Relaxed structures from a DFT study of a free-standing (101) film of 3 cation layers cut from monoclinic (P21/c) HfO2; bare

They can include metastable forms, forms that only their symmetry keeps from distorting, and reference structures, such as a clean host or a free molecule. Many lattices were held, and may come from another functional. Learned potentials proposed many of the starting structures, and made any amorphous part.

A film (6 Hf and 12 O atoms), relaxed in r2SCAN+rVV10:
18
Lattice="5.1829 0 0 0 7.8778 0 0 0 19.1" pbc="T T F"
O 4.425 4.12 6.987
O 4.571 0.987 7.147
Hf 3.439 2.468 7.408
O 1.768 1.743 8.355
O 3.972 6.518 8.581
Hf 5.044 4.84 8.747
Hf 0.17 0.222 8.849
O 1.303 6.39 8.771
O 4.057 2.914 9.231
O 1.465 4 9.868
O 3.895 0.524 10.329
Hf 2.762 6.693 10.251
Hf 2.453 2.075 10.354
O 1.382 0.396 10.52
O 4.359 5.171 10.747
Hf 0.848 4.445 11.691
O 1.98 5.926 11.954
O 1.833 2.793 12.113

A film (6 Hf and 12 O atoms), relaxed in r2SCAN+rVV10:
18
Lattice="5.1829 0 0 0 7.8778 0 0 0 19.1" pbc="T T F"
O 4.454 6.419 7.004
O 1.366 1.35 7.376
O 3.573 3.37 7.647
Hf 4.839 4.831 8.047
Hf 0.247 7.809 8.057
O 1.331 6.179 8.566
Hf 2.466 2.257 8.787
O 3.758 0.555 9.105
O 0.888 3.539 9.324
O 3.997 5.391 9.776
O 1.127 0.498 9.994
Hf 2.419 6.673 10.312
O 3.554 2.751 10.533
Hf 4.638 1.121 11.042
Hf 0.045 4.099 11.052
O 1.312 5.56 11.452
O 3.52 7.579 11.723
O 0.43 2.512 12.096
